Relaxed structures: amorphous B40W32Mo28

A learned potential made each cell by melting and quenching, and DFT then relaxed it at 0 K.

A cell of the glass, with its volume free (40 B, 28 Mo and 32 W atoms), relaxed in r2SCAN:
100
Lattice="10.6485 0 0 0 10.6485 0 0 0 10.6485" pbc="T T T"
Mo 2.582 0.773 0.015
B 4.543 6.455 0.338
B 6.135 7.384 0.426
B 7.31 4.192 0.482
Mo 6.627 9.543 0.679
W 8.938 2.238 0.835
B 0.345 1.125 0.909
Mo 3.077 4.759 1.111
B 7.095 0.966 1.15
B 4.042 2.463 1.189
B 3.205 9.564 1.337
W 0.824 3.376 1.372
Mo 2.489 7.327 1.417
W 9.011 9.99 1.365
W 8.985 4.922 1.715
W 6.122 5.569 1.745
W 0.927 9.647 1.783
Mo 10.182 7.422 1.892
W 4.896 0.441 2.065
B 0.75 5.53 2.054
Mo 6.442 2.892 2.187
Mo 4.802 8.035 2.178
W 2.287 1.199 2.471
W 7.558 7.652 2.602
W 10.28 1.376 3.136
B 1.889 4.7 3.113
B 8.537 2.89 3.188
B 6.022 9.537 3.247
Mo 7.527 0.627 3.39
W 3.843 3.202 3.49
B 1.453 2.95 3.599
W 3.032 9.655 3.717
B 5.589 4.585 3.785
Mo 3.732 5.992 3.759
B 9.359 6.555 3.784
B 5.469 1.551 3.898
Mo 10.369 4.221 3.905
B 6.022 6.311 3.916
Mo 1.153 6.924 3.872
B 0.894 10.303 3.936
Mo 9.608 9.085 4.022
Mo 7.786 4.908 4.17
B 3.881 1.052 4.286
B 7.161 9.343 4.492
B 2.904 7.909 4.85
Mo 5.187 8.074 4.896
B 10.337 0.356 5.104
W 1.822 1.408 5.168
Mo 6.416 2.891 5.247
W 2.026 4.452 5.389
W 7.736 7.325 5.368
Mo 8.974 2.353 5.524
Mo 5.425 0.037 5.675
W 10.262 6.313 5.878
W 1.162 9.166 5.891
B 10.422 4.039 6.149
W 5.25 5.285 6.055
B 3.494 9.06 6.106
W 8.316 10.273 6.189
B 9.645 8.426 6.271
Mo 3.886 2.602 6.434
W 2.638 6.802 6.635
B 6.901 1.266 6.87
W 8.258 4.793 7.007
B 6.706 6.498 7.106
W 10.622 0.968 7.225
B 3.067 4.653 7.315
B 2.07 1.747 7.373
Mo 5.111 8.071 7.513
B 9.896 3.174 7.601
B 9.997 9.526 7.565
B 5.242 1.223 7.688
W 8.216 7.817 7.947
Mo 3.486 10.503 7.863
W 6.231 3.186 7.998
W 0.768 4.847 7.974
B 1.102 9.789 8.027
B 4.547 4.56 8.208
Mo 0.417 7.651 8.178
Mo 6.58 10.148 8.436
Mo 8.345 1.681 8.552
B 1.608 0.688 8.721
B 9.532 6.141 8.69
Mo 3.176 2.899 8.982
W 3.1 6.056 9.204
Mo 6.123 6.057 9.151
W 0.396 2.487 9.508
W 8.819 4.237 9.495
B 6.65 8.22 9.514
W 10.27 10.501 9.737
W 1.898 8.918 9.932
B 1.756 4.238 10.002
W 4.438 8.613 10.037
B 7.917 0.365 10.248
Mo 5.399 1.27 10.155
B 7.069 2.784 10.178
W 5.154 3.968 10.415
Mo 0.399 5.954 10.484
Mo 8.338 6.99 10.571
B 10.377 8.422 10.617

A cell of the glass, with its volume free (40 B, 28 Mo and 32 W atoms), relaxed in r2SCAN:
100
Lattice="10.6539 0 0 0 10.6539 0 0 0 10.6539" pbc="T T T"
B 8.631 3.548 0.014
W 7.572 1.305 0.084
W 9.52 9.657 0.219
B 0.563 2.99 0.3
B 9.056 7.174 0.259
B 3.771 0.048 0.491
Mo 1.466 0.783 0.528
W 3.948 2.263 0.475
B 2.659 9.358 0.458
W 1.914 4.705 0.604
B 0.989 9.23 0.782
B 7.145 9.808 0.771
W 6.309 3.353 0.938
W 4.837 8.68 1.039
B 1.623 6.709 1.395
W 9.48 5.163 1.528
W 5.338 5.961 1.601
Mo 9.49 2.321 1.766
B 3.176 6.321 1.921
Mo 5.661 0.231 2.024
Mo 7.702 7.849 1.994
Mo 10.425 7.793 2.022
B 7.414 5.643 2.294
W 1.264 2.775 2.368
B 7.167 1.867 2.482
Mo 2.371 8.504 2.529
W 8.324 10.62 2.544
W 3.704 3.976 2.563
W 0.414 10.447 2.859
Mo 3.295 0.938 3.015
B 5.234 2.304 2.964
B 4.308 7.464 2.991
Mo 1.446 5.727 3.383
Mo 7.035 3.826 3.492
B 3.894 5.887 3.588
B 9.273 8.821 3.613
B 8.425 1.896 3.759
Mo 9.046 6.383 4.012
Mo 10.086 3.931 4.127
W 4.503 9.352 4.081
Mo 6.061 6.59 4.198
B 1.942 3.678 4.267
B 2.244 9.995 4.309
W 7.111 9.112 4.508
W 0.653 8.134 4.73
Mo 6.305 1.156 4.78
W 1.32 1.625 4.818
B 2.947 4.907 4.872
Mo 9.479 0.065 5.031
W 4.048 2.894 5.115
B 8.039 4.77 5.128
B 4.617 5.165 5.209
B 9.044 8.408 5.287
B 0.243 5.885 5.391
W 3.261 7.14 5.397
B 1.133 10.145 5.711
W 8.711 2.528 5.867
B 5.435 8.09 5.927
W 3.442 0.468 5.992
B 5.424 9.964 6.026
B 9.842 7.062 6.196
W 6.306 4.218 6.321
W 7.538 6.954 6.279
Mo 1.076 3.849 6.445
B 1.818 8.72 6.679
B 6.735 2.068 6.918
W 9.321 4.961 6.881
B 2.807 2.397 7.08
W 10.196 9.117 7.069
B 5.86 0.554 7.226
W 0.63 1.065 7.326
Mo 3.464 4.849 7.252
Mo 1.146 6.652 7.405
Mo 3.855 8.831 7.501
W 6.75 9.112 7.618
W 8.254 0.664 7.744
B 10.048 2.926 7.757
B 7.406 5.434 8.042
Mo 5.428 6.558 7.964
W 4.867 2.545 8.166
Mo 9.12 7.118 8.533
W 7.836 3.255 8.602
B 5.975 4.485 8.604
B 8.704 9.352 8.748
Mo 3.088 0.67 8.757
B 10.083 10.429 8.822
Mo 1.909 2.978 9.081
B 2.103 5.312 9.051
Mo 1.43 9.256 9.053
Mo 10.401 4.577 9.332
B 5.104 8.374 9.323
W 9.979 1.757 9.7
B 3.697 9.347 9.726
Mo 5.59 10.642 9.657
Mo 4.308 4.668 9.993
W 7.232 8.233 10
B 5.431 6.832 10.221
Mo 0.525 6.941 10.189
Mo 3.13 7.173 10.194
W 7.39 5.563 10.376

A cell of the glass, with its volume free (40 B, 28 Mo and 32 W atoms), relaxed in r2SCAN:
100
Lattice="10.6381 0 0 0 10.6381 0 0 0 10.6381" pbc="T T T"
B 2.498 0.979 0.128
B 8.88 2.4 0.17
B 4.198 8.705 0.302
Mo 1.475 3.284 0.408
B 10.073 9.416 0.572
W 1.348 6.161 0.656
W 9.649 4.528 0.765
Mo 5.576 6.842 0.981
B 5.761 0.74 1.202
Mo 6.279 9.216 1.236
W 4.201 2.286 1.291
B 0.348 8.109 1.422
Mo 8.157 0.573 1.622
W 7.342 3.325 1.614
B 1.978 1.577 1.79
W 3.495 5.025 1.837
B 10.118 6.457 1.964
Mo 7.838 6.052 2.083
W 3.113 7.839 2.104
Mo 3.613 10.435 2.067
W 10.286 2.12 2.22
Mo 0.84 10.193 2.257
B 2.629 3.146 2.583
Mo 9.009 8.417 2.689
B 9.311 4.191 2.982
W 0.944 4.6 2.982
B 6.722 7.8 3.071
Mo 5.902 0.788 3.377
B 7.132 9.505 3.369
B 7.846 2.189 3.477
W 0.841 7.412 3.481
B 2.7 6.034 3.648
Mo 5.122 3.339 3.661
W 5.161 6.128 3.651
W 8.821 0.222 4.113
B 0.27 0.703 4.068
B 10.607 9.478 4.148
W 2.113 1.731 4.163
W 7.446 4.384 4.176
B 3.284 7.459 4.313
W 5.018 8.883 4.394
B 3.898 0.282 4.658
Mo 2.233 9.434 4.693
W 9.831 2.715 4.758
W 9.836 5.511 4.936
Mo 3.262 4.285 4.95
B 1.055 3.965 5.07
W 7.332 6.968 5.168
B 5.469 0.367 5.522
W 6.921 2.156 5.614
B 5.804 4.819 5.636
Mo 1.817 6.468 5.708
Mo 7.224 9.721 5.731
Mo 9.829 8.209 5.754
B 3.42 8.007 5.928
B 2.581 0.547 6.135
Mo 0.426 0.005 6.221
Mo 4.211 2.002 6.294
B 0.774 4.795 6.559
B 10.004 3.884 6.726
B 6.044 8.037 6.696
W 1.457 2.684 6.899
W 7.9 4.558 6.933
Mo 4.681 6.261 6.866
Mo 9.128 1.531 6.984
Mo 4.35 9.711 6.976
B 8.89 9.831 7.159
B 3.521 4.001 7.259
W 9.982 6.199 7.623
W 1.966 8.176 7.646
Mo 7.989 7.921 7.911
Mo 6.827 0.363 7.989
W 5.738 3.562 7.957
B 0.279 1.153 8.242
B 7.743 2.646 8.245
B 4.849 1.281 8.28
W 1.845 5.188 8.414
W 2.33 0.273 8.455
Mo 10.474 9.287 8.641
B 4.07 4.909 8.733
W 9.967 3.365 8.943
B 5.521 5.895 8.969
Mo 5.692 8.231 9.02
B 1.283 2.251 9.118
B 3.558 8.95 9.065
Mo 3.476 2.697 9.168
B 8.562 1.461 9.331
B 0.829 7.096 9.255
B 10.597 5.483 9.626
W 7.66 5.452 9.676
W 3.496 6.813 9.845
W 8.108 9.823 9.962
W 4.57 0.054 10.057
Mo 6.468 1.997 10.057
B 3.038 4.636 10.303
Mo 10.619 0.812 10.422
Mo 9.577 7.348 10.448
B 7.409 7.662 10.4
W 1.833 9.102 10.528
W 5.286 4.393 10.61

A cell of the glass, with its volume free (40 B, 28 Mo and 32 W atoms), relaxed in r2SCAN:
100
Lattice="10.6446 0 0 0 10.6446 0 0 0 10.6446" pbc="T T T"
Mo 2.234 3.701 0.214
W 6.402 6.494 0.158
B 8.618 2.128 0.281
W 7.624 4.122 0.288
Mo 9.678 6.33 0.419
W 6.221 9.479 0.369
W 2.815 1.135 0.796
Mo 0.215 1.848 0.956
Mo 3.426 8.983 1.094
Mo 4.768 3.85 1.2
Mo 8.645 10.569 1.156
B 4.759 0.2 1.497
B 9.78 8.403 1.529
W 6.506 1.705 1.576
W 1.619 6.952 1.672
B 2.966 5.063 1.873
W 0.417 4.552 2.044
B 8.847 5.021 2.031
W 7.65 7.695 2.237
B 4.414 1.891 2.295
W 4.658 6.747 2.316
W 0.99 9.685 2.313
W 8.743 2.71 2.468
B 1.42 1.14 2.692
B 10.258 0.93 2.943
W 6.754 4.765 2.883
Mo 2.552 2.95 2.97
W 6.213 9.818 2.957
B 7.596 0.83 3.331
Mo 3.521 0.15 3.438
B 0.261 2.551 3.386
Mo 9.206 9.69 3.457
Mo 10.359 7.165 3.554
B 6.251 6.816 3.928
W 2.761 5.5 3.966
B 8.02 6.524 4.116
Mo 2.541 8.324 4.132
B 0.951 4.076 4.243
W 4.92 3.156 4.312
Mo 9.35 4.648 4.267
B 4.971 5.55 4.296
B 0.514 9.08 4.44
B 7.432 3.367 4.649
B 4.826 9.399 4.662
W 1.095 0.508 4.828
W 9.066 1.699 4.887
B 7.817 10.558 4.851
Mo 5.836 0.801 5.252
B 3.38 1.398 5.339
W 7.183 8.416 5.295
B 0.051 3.459 5.594
W 6.741 5.379 5.696
Mo 4.561 7.404 5.707
B 0.603 7.877 5.693
Mo 2.228 3.183 5.926
Mo 1.136 5.764 5.95
W 9.722 9.518 6.073
Mo 9.16 6.67 6.154
B 5.588 9.493 6.309
Mo 4.218 4.7 6.44
Mo 3.498 10.026 6.37
B 2.198 8.003 6.557
B 2.185 1.161 6.76
W 6.627 2.777 6.821
W 8.958 3.999 6.809
W 10.515 1.728 7.074
B 3.062 6.576 7.147
B 6.954 7.086 7.083
Mo 7.771 0.121 7.243
B 0.587 3.871 7.406
B 5.448 0.202 7.461
W 4.229 2.077 7.548
B 8.391 8.242 7.64
B 10.359 5.425 7.848
W 1.223 10.112 7.87
B 8.473 2.171 8.083
Mo 0.195 7.567 8.065
W 5.107 6.388 8.3
Mo 6.207 8.797 8.306
B 9.653 9.459 8.299
W 2.028 5.203 8.535
B 7.704 3.68 8.694
W 8.002 5.955 8.674
W 1.817 2.216 8.78
Mo 2.945 8.145 8.762
W 5.458 4.025 9.183
Mo 9.639 0.723 9.396
Mo 10.056 3.779 9.4
Mo 4.388 0.008 9.504
B 7.632 10.264 9.53
Mo 6.812 1.63 9.565
B 4.036 2.293 9.818
B 2.404 10.012 9.939
B 1.117 0.478 9.967
B 1.377 6.934 9.986
B 4.798 8.026 10.045
Mo 8.617 8.379 10.031
W 0.549 8.958 10.425
B 0.905 5.369 10.553
W 3.565 6.144 10.594

A cell of the glass, with its volume free (40 B, 28 Mo and 32 W atoms), relaxed in r2SCAN:
100
Lattice="10.6546 0 0 0 10.6546 0 0 0 10.6546" pbc="T T T"
W 4.908 4.679 0.092
B 5.725 10.425 0.096
B 2.907 3.384 0.508
Mo 9.518 1.307 0.744
W 3.597 10.244 0.899
W 8.257 3.754 0.981
W 2.151 8.104 1.129
B 7.285 7.709 1.213
Mo 0.652 3.625 1.322
Mo 7.09 1.034 1.529
B 3.529 6.415 1.526
B 6.697 4.967 1.559
Mo 8.808 9.291 1.754
W 9.039 6.364 1.905
B 10.635 8.043 1.876
W 0.717 10.263 1.946
B 4.131 8.117 2.006
W 5.969 9.337 2.11
W 5.639 3.076 2.19
W 2.655 1.813 2.3
Mo 5.628 6.55 2.284
W 1.026 6.071 2.353
Mo 3.37 4.452 2.527
B 4.868 0.811 2.637
B 7.554 7.737 2.91
B 0.435 1.746 3.008
W 9.446 3.39 3.17
B 1.426 8.428 3.418
Mo 3.405 9.744 3.479
B 7.698 9.287 3.698
W 9.039 0.495 3.791
Mo 7.246 5.245 3.865
W 3.32 6.969 3.919
Mo 9.987 8.325 4.118
B 5.3 3.984 4.279
B 1.682 2.089 4.367
Mo 4.078 2.116 4.425
W 7.14 2.542 4.396
B 5.14 5.758 4.445
Mo 1.569 4.214 4.483
B 1.126 6.851 4.477
W 6.107 0.074 4.602
Mo 9.894 5.644 4.641
Mo 1.105 0.059 4.661
W 6.211 7.838 4.694
B 4.188 8.668 5.237
W 10.285 2.374 5.334
B 8.016 6.75 5.559
Mo 1.967 8.524 5.796
W 8.221 9.317 5.874
Mo 3.971 4.63 6.025
B 6.247 5.927 5.966
B 9.963 0.206 6.218
Mo 8.01 4.406 6.333
B 10.567 9.249 6.325
B 10.381 4.447 6.425
W 3.852 10.565 6.36
Mo 2.465 2.034 6.478
W 1.55 6.056 6.54
B 5.776 9.225 6.556
W 8.127 1.347 6.726
W 5.653 2.487 6.795
Mo 4.364 7.194 6.848
B 2.13 4.068 6.866
B 6.002 0.316 7.07
Mo 9.618 6.811 7.18
B 9.519 3.15 7.276
W 6.982 7.522 7.627
B 0.613 8.246 7.668
B 7.065 9.803 7.874
W 5.838 5.059 8.086
Mo 1.541 10.267 8.176
Mo 9.313 9.491 8.326
B 1.667 1.85 8.439
B 8.177 5.66 8.411
Mo 0.627 3.888 8.458
B 3.299 1.123 8.554
W 2.544 7.6 8.621
Mo 10.073 1.445 8.669
B 0.789 6.224 8.732
W 3.364 3.437 8.772
Mo 4.762 9.89 8.785
W 8.034 3.471 8.935
B 3.877 5.782 8.876
B 5.72 3.04 9.089
Mo 6.909 0.997 9.198
B 8.697 7.308 9.197
B 2.948 9.256 9.792
W 9.833 5.491 10.109
W 0.036 8.022 10.137
Mo 7.359 9.023 10.09
B 10.629 10.41 10.141
B 9.956 3.169 10.21
W 7.116 6.178 10.345
W 2.251 5.547 10.442
Mo 4.647 7.598 10.389
Mo 1.619 1.533 10.513
W 4.532 1.75 10.508
B 1.582 9.937 10.506
B 6.537 2.715 10.65

A cell of the glass, with its volume free (40 B, 28 Mo and 32 W atoms), relaxed in r2SCAN:
100
Lattice="10.6415 0 0 0 10.6415 0 0 0 10.6415" pbc="T T T"
Mo 5.595 5.913 0.024
B 6.385 1.872 0.081
W 9.919 9.068 0.223
Mo 7.58 3.905 0.286
W 1.673 7.614 0.389
W 3.963 1.934 0.543
Mo 0.938 0.954 0.839
Mo 8.445 1.097 0.803
B 5.303 3.83 0.766
B 2.589 5.578 0.968
B 10.25 6.796 0.988
W 3.196 9.964 1.185
B 7.983 9.579 1.26
W 5.928 10.561 1.291
B 7.654 5.913 1.435
B 4.075 4.796 1.592
W 6.491 7.882 1.599
B 1.041 9.479 1.553
Mo 2.031 3.606 1.933
W 3.888 7.142 1.855
W 9.582 4.623 1.993
B 0.144 8.034 2.165
W 6.183 2.408 2.3
B 2.832 1.417 2.379
B 8.36 2.739 2.439
B 4.733 9.123 2.48
B 1.978 8.325 2.601
Mo 6.192 5.08 2.668
Mo 1.168 6.103 2.697
B 1.296 1.778 2.816
Mo 9.707 9.911 2.76
B 3.986 2.86 2.93
B 7.734 9.204 2.962
W 8.896 7.023 3.061
B 5.345 7.014 3.476
W 10.081 1.911 3.616
Mo 1.629 10.456 3.619
Mo 4.479 0.573 3.653
B 0.635 3.99 3.702
Mo 7.572 0.86 3.887
W 3.891 5.155 3.91
B 10.085 5.207 4.136
W 6.028 9.007 4.264
Mo 8.057 3.924 4.444
W 3.44 8.224 4.397
Mo 2.422 2.47 4.613
W 0.522 8.026 4.555
Mo 5.38 3.037 4.86
B 10.3 10.291 4.887
W 1.67 5.512 5.222
B 2.941 0.258 5.332
W 6.366 6.492 5.343
W 8.399 8.892 5.262
B 4.49 10.031 5.573
W 10.476 3.49 5.801
B 1.855 9.512 5.782
B 4.298 1.335 5.85
W 9.348 6.172 5.947
B 3.925 6.552 5.878
B 7.233 2.338 6.015
B 4.783 5.011 5.987
Mo 6.384 0.275 6.341
W 9.064 0.961 6.259
W 1.004 0.867 6.42
B 0.652 6.94 6.584
B 1.675 3.014 6.736
B 8.565 3.178 6.753
Mo 6.724 4.377 6.974
Mo 10.44 9.027 6.978
B 5.782 2.236 7.105
Mo 3.733 3.339 7.116
Mo 2.551 7.817 7.12
W 5.463 8.521 7.072
B 8.231 9.678 7.498
Mo 3.509 10.597 7.509
W 1.249 4.988 7.74
W 7.8 7.186 7.701
Mo 4.697 6.102 8.025
W 9.238 4.583 8.404
Mo 7.782 1.967 8.547
W 1.652 1.915 8.745
W 0.093 7.136 8.759
B 9.12 8.756 8.786
W 9.867 0.376 8.896
B 3.817 1.937 8.92
B 7.089 5.296 9
B 2.379 6.596 9.03
Mo 5.553 0.553 9.07
Mo 5.626 3.398 9.177
B 6.175 7.532 9.18
W 1.508 9.712 9.185
B 3.327 0.326 9.747
W 4.199 8.602 9.693
Mo 7.262 9.387 9.739
W 3.263 4.289 9.829
B 3.535 6.496 10.272
Mo 8.426 6.702 10.276
Mo 9.997 2.856 10.354
Mo 0.65 5.085 10.509
B 1.636 2.938 10.609
